Relaxed structures from a DFT study of Al(CH2CHCH2)I2 adsorbed on Al/Rh-terminated RhAl(110)

They can include metastable forms and reference structures, such as a clean host or a free molecule. Learned potentials proposed many of the starting structures, and made any amorphous part.

A slab (Al33C3H5I2Rh32), relaxed in rev-vdW-DF2 with the first 32 atoms held:
75
Lattice="10.3569 0 0 -3.4523 9.7646 0 0 0 25" pbc="T T F"
Rh 0.863 1.221 6
Al 3.452 1.221 6
Rh 6.042 1.221 6
Al 8.631 1.221 6
Al 0 3.662 6
Rh 2.589 3.662 6
Al 5.178 3.662 6
Rh 7.768 3.662 6
Rh -0.863 6.103 6
Al 1.726 6.103 6
Rh 4.315 6.103 6
Al 6.905 6.103 6
Al -1.726 8.544 6
Rh 0.863 8.544 6
Al 3.452 8.544 6
Rh 6.042 8.544 6
Al 0 0 8.114
Rh 2.589 0 8.114
Al 5.178 0 8.114
Rh 7.768 0 8.114
Rh -0.863 2.441 8.114
Al 1.726 2.441 8.114
Rh 4.315 2.441 8.114
Al 6.905 2.441 8.114
Al -1.726 4.882 8.114
Rh 0.863 4.882 8.114
Al 3.452 4.882 8.114
Rh 6.042 4.882 8.114
Rh -2.589 7.324 8.114
Al 0 7.324 8.114
Rh 2.589 7.324 8.114
Al 5.179 7.324 8.114
Rh 0.839 1.233 10.208
Al 3.455 1.235 10.242
Rh 6.051 1.211 10.179
Al -0.011 3.639 10.237
Rh 7.779 3.639 10.197
Rh 2.575 3.676 10.171
Al 5.165 3.652 10.242
Rh -0.871 6.114 10.171
Rh 4.291 6.124 10.209
Al 6.903 6.099 10.246
Rh 0.892 8.533 10.207
Rh 6.059 8.532 10.198
Al 8.63 1.218 10.269
Al 1.749 6.128 10.256
Al -1.723 8.548 10.255
Al 3.449 8.543 10.278
Rh 2.596 0.024 12.236
Rh 0.85 4.886 12.229
Rh 6.019 4.863 12.229
Rh 7.773 0.006 12.258
Rh 4.317 2.445 12.258
Al 8.614 4.898 12.299
Al -0.002 7.327 12.337
Al 5.171 7.302 12.345
Rh 7.729 7.344 12.329
Al 0.009 0.02 12.393
Al 5.161 0.046 12.404
Al 6.87 2.438 12.437
Rh -0.861 2.462 12.377
Al 1.775 2.469 12.438
Al 3.427 4.838 12.446
Rh 2.588 7.341 12.46
Al 0.371 5.078 14.539
C 3.298 7.541 14.732
H 3.616 8.588 14.672
I -1.984 6.751 14.957
H 4.097 6.824 14.951
I -0.725 2.672 15.213
C 2.029 7.275 15.225
H 1.312 8.105 15.233
C 1.586 6.024 15.844
H 2.42 5.34 16.067
H 0.99 6.218 16.749

A slab (Al33C3H5I2Rh32), relaxed in rev-vdW-DF2 with the first 32 atoms held:
75
Lattice="10.3569 0 0 -3.4523 9.7646 0 0 0 25" pbc="T T F"
Rh 0.863 1.221 6
Al 3.452 1.221 6
Rh 6.042 1.221 6
Al 8.631 1.221 6
Al 0 3.662 6
Rh 2.589 3.662 6
Al 5.178 3.662 6
Rh 7.768 3.662 6
Rh -0.863 6.103 6
Al 1.726 6.103 6
Rh 4.315 6.103 6
Al 6.905 6.103 6
Al -1.726 8.544 6
Rh 0.863 8.544 6
Al 3.452 8.544 6
Rh 6.042 8.544 6
Al 0 0 8.114
Rh 2.589 0 8.114
Al 5.178 0 8.114
Rh 7.768 0 8.114
Rh -0.863 2.441 8.114
Al 1.726 2.441 8.114
Rh 4.315 2.441 8.114
Al 6.905 2.441 8.114
Al -1.726 4.882 8.114
Rh 0.863 4.882 8.114
Al 3.452 4.882 8.114
Rh 6.042 4.882 8.114
Rh -2.589 7.324 8.114
Al 0 7.324 8.114
Rh 2.589 7.324 8.114
Al 5.179 7.324 8.114
Rh 0.839 1.232 10.208
Al 3.456 1.235 10.242
Rh 6.051 1.211 10.179
Al -0.011 3.638 10.237
Rh 7.779 3.639 10.198
Rh 2.575 3.676 10.171
Al 5.165 3.652 10.243
Rh -0.871 6.114 10.171
Rh 4.291 6.123 10.209
Al 6.903 6.099 10.245
Rh 0.892 8.534 10.207
Rh 6.059 8.532 10.198
Al 8.63 1.218 10.269
Al 1.749 6.128 10.256
Al -1.723 8.548 10.256
Al 3.449 8.543 10.278
Rh 2.597 0.024 12.237
Rh 0.849 4.885 12.229
Rh 6.019 4.864 12.229
Rh 7.773 0.006 12.258
Rh 4.316 2.445 12.259
Al 8.616 4.897 12.3
Al -0.003 7.327 12.336
Al 5.17 7.303 12.344
Rh 7.727 7.341 12.329
Al 0.01 0.019 12.394
Al 5.162 0.046 12.405
Al 6.869 2.438 12.436
Rh -0.862 2.461 12.377
Al 1.775 2.468 12.437
Al 3.427 4.837 12.446
Rh 2.587 7.339 12.458
Al 0.365 5.065 14.539
C 3.287 7.528 14.74
H 3.607 8.574 14.676
I -2.016 6.708 14.956
H 4.085 6.81 14.956
I -0.723 2.66 15.215
C 2.018 7.266 15.236
H 1.304 8.098 15.242
C 1.571 6.016 15.851
H 2.403 5.332 16.081
H 0.966 6.208 16.751

A slab (Al33C3H5I2Rh32), relaxed in rev-vdW-DF2 with the first 32 atoms held:
75
Lattice="10.3569 0 0 -3.4523 9.7646 0 0 0 25" pbc="T T F"
Rh 0.863 1.221 6
Al 3.452 1.221 6
Rh 6.042 1.221 6
Al 8.631 1.221 6
Al 0 3.662 6
Rh 2.589 3.662 6
Al 5.178 3.662 6
Rh 7.768 3.662 6
Rh -0.863 6.103 6
Al 1.726 6.103 6
Rh 4.315 6.103 6
Al 6.905 6.103 6
Al -1.726 8.544 6
Rh 0.863 8.544 6
Al 3.452 8.544 6
Rh 6.042 8.544 6
Al 0 0 8.114
Rh 2.589 0 8.114
Al 5.178 0 8.114
Rh 7.768 0 8.114
Rh -0.863 2.441 8.114
Al 1.726 2.441 8.114
Rh 4.315 2.441 8.114
Al 6.905 2.441 8.114
Al -1.726 4.882 8.114
Rh 0.863 4.882 8.114
Al 3.452 4.882 8.114
Rh 6.042 4.882 8.114
Rh -2.589 7.324 8.114
Al 0 7.324 8.114
Rh 2.589 7.324 8.114
Al 5.179 7.324 8.114
Rh 0.839 1.241 10.213
Al 3.457 1.216 10.232
Rh 6.056 1.217 10.186
Rh 7.796 3.647 10.212
Al -0.006 3.658 10.249
Rh 2.57 3.673 10.182
Al 5.174 3.663 10.229
Rh -0.852 6.089 10.188
Rh 4.297 6.113 10.212
Al 6.898 6.111 10.228
Al -1.726 8.542 10.234
Rh 0.882 8.528 10.194
Al 3.441 8.534 10.245
Rh 6.021 8.559 10.184
Al 8.642 1.242 10.267
Al 1.722 6.101 10.269
Rh 4.296 2.447 12.228
Rh 6.028 4.896 12.222
Rh 7.766 7.325 12.23
Rh -0.85 9.758 12.24
Rh 7.785 0.032 12.274
Rh 0.844 4.819 12.277
Rh 2.532 7.375 12.315
Al 5.168 0.041 12.441
Al 1.776 2.393 12.404
Rh 9.479 2.419 12.445
Al 6.835 2.474 12.416
Al 3.453 4.869 12.424
Al 8.565 4.933 12.408
Al -0.037 7.331 12.422
Al -3.401 9.717 12.402
Al 5.206 7.337 12.45
Al 8.515 1.014 14.318
I -0.091 3.974 14.753
I 3.432 6.729 14.846
H 5.301 3.2 15.407
C 6.33 2.938 15.653
H 7.053 3.758 15.693
H 5.888 0.9 15.899
C 6.671 1.667 15.964
C 8.04 1.172 16.244
H 8.689 1.906 16.74
H 8.063 0.209 16.767

A slab (Al33C3H5I2Rh32), relaxed in rev-vdW-DF2 with the first 32 atoms held:
75
Lattice="10.3569 0 0 -3.4523 9.7646 0 0 0 25" pbc="T T F"
Rh 0.863 1.221 6
Al 3.452 1.221 6
Rh 6.042 1.221 6
Al 8.631 1.221 6
Al 0 3.662 6
Rh 2.589 3.662 6
Al 5.178 3.662 6
Rh 7.768 3.662 6
Rh -0.863 6.103 6
Al 1.726 6.103 6
Rh 4.315 6.103 6
Al 6.905 6.103 6
Al -1.726 8.544 6
Rh 0.863 8.544 6
Al 3.452 8.544 6
Rh 6.042 8.544 6
Al 0 0 8.114
Rh 2.589 0 8.114
Al 5.178 0 8.114
Rh 7.768 0 8.114
Rh -0.863 2.441 8.114
Al 1.726 2.441 8.114
Rh 4.315 2.441 8.114
Al 6.905 2.441 8.114
Al -1.726 4.882 8.114
Rh 0.863 4.882 8.114
Al 3.452 4.882 8.114
Rh 6.042 4.882 8.114
Rh -2.589 7.324 8.114
Al 0 7.324 8.114
Rh 2.589 7.324 8.114
Al 5.179 7.324 8.114
Rh 0.847 1.244 10.2
Al 3.461 1.234 10.237
Rh 6.056 1.212 10.166
Al 8.644 1.245 10.232
Rh 7.787 3.65 10.205
Rh 2.58 3.668 10.18
Al 5.172 3.651 10.24
Rh -0.891 6.12 10.212
Rh 4.287 6.109 10.202
Rh 0.882 8.533 10.2
Al 3.432 8.52 10.232
Rh 6.077 8.521 10.184
Al 0.001 3.664 10.277
Al 1.723 6.097 10.27
Al 6.907 6.099 10.274
Al -1.72 8.544 10.266
Rh 2.614 0.026 12.23
Rh 6.024 4.855 12.241
Rh 4.315 9.741 12.207
Rh 4.309 2.447 12.255
Rh 0.854 4.886 12.263
Al 0.017 7.347 12.336
Al 5.2 7.293 12.308
Al -3.435 9.756 12.316
Al 5.185 0.062 12.439
Al 6.848 2.417 12.44
Rh 9.46 2.408 12.382
Al 1.747 2.451 12.444
Al 8.615 4.867 12.376
Rh 2.608 7.337 12.38
Al 3.45 4.853 12.451
Rh -2.588 7.34 12.474
Al 4.684 9.21 14.506
C -2.123 6.848 14.612
C 7.423 7.998 14.716
H -1.05 6.946 14.799
H -2.395 8.948 14.829
H 7.806 5.894 14.936
I 9.16 1.98 15.169
I 2.401 7.794 15.184
H 5.627 6.946 15.274
C 6.045 7.969 15.311
H 6.137 8.242 16.381

A slab (Al33C3H5I2Rh32), relaxed in rev-vdW-DF2 with the first 32 atoms held:
75
Lattice="10.3569 0 0 -3.4523 9.7646 0 0 0 25" pbc="T T F"
Rh 0.863 1.221 6
Al 3.452 1.221 6
Rh 6.042 1.221 6
Al 8.631 1.221 6
Al 0 3.662 6
Rh 2.589 3.662 6
Al 5.178 3.662 6
Rh 7.768 3.662 6
Rh -0.863 6.103 6
Al 1.726 6.103 6
Rh 4.315 6.103 6
Al 6.905 6.103 6
Al -1.726 8.544 6
Rh 0.863 8.544 6
Al 3.452 8.544 6
Rh 6.042 8.544 6
Al 0 0 8.114
Rh 2.589 0 8.114
Al 5.178 0 8.114
Rh 7.768 0 8.114
Rh -0.863 2.441 8.114
Al 1.726 2.441 8.114
Rh 4.315 2.441 8.114
Al 6.905 2.441 8.114
Al -1.726 4.882 8.114
Rh 0.863 4.882 8.114
Al 3.452 4.882 8.114
Rh 6.042 4.882 8.114
Rh -2.589 7.324 8.114
Al 0 7.324 8.114
Rh 2.589 7.324 8.114
Al 5.179 7.324 8.114
Rh 0.884 1.22 10.209
Rh 6.074 1.201 10.212
Rh 7.794 3.648 10.195
Al 0.006 3.674 10.228
Rh 2.584 3.673 10.185
Al 5.18 3.668 10.231
Rh -0.85 6.094 10.188
Rh 4.304 6.107 10.18
Al 6.892 6.094 10.224
Rh 0.834 8.563 10.214
Rh 6 8.554 10.191
Al 3.461 1.219 10.262
Al 8.626 1.223 10.285
Al 1.729 6.1 10.267
Al -1.718 8.535 10.255
Al 3.448 8.539 10.259
Rh 4.343 2.458 12.239
Rh 6.027 4.877 12.241
Rh 7.751 7.287 12.224
Al -3.399 9.685 12.221
Al 5.168 0.02 12.334
Al 1.801 2.432 12.321
Rh 0.852 4.828 12.303
Rh 2.586 7.335 12.26
Rh -0.838 2.442 12.356
Al 6.888 2.494 12.408
Al 8.551 4.918 12.39
Al -0.006 7.29 12.38
Al 5.187 7.261 12.424
Rh 4.354 9.758 12.448
Al 3.468 4.888 12.463
Rh -0.875 9.755 12.467
Al 9.357 1.045 14.38
C -0.437 9.359 14.622
C 1.942 0.505 14.684
H 2.227 1.555 14.834
H 0.569 9.724 14.843
I -0.299 3.78 14.853
H -0.626 8.325 14.928
C 0.583 0.144 15.225
H -3.035 8.818 15.171
I 3.708 9.65 15.248
H 0.572 0.423 16.297
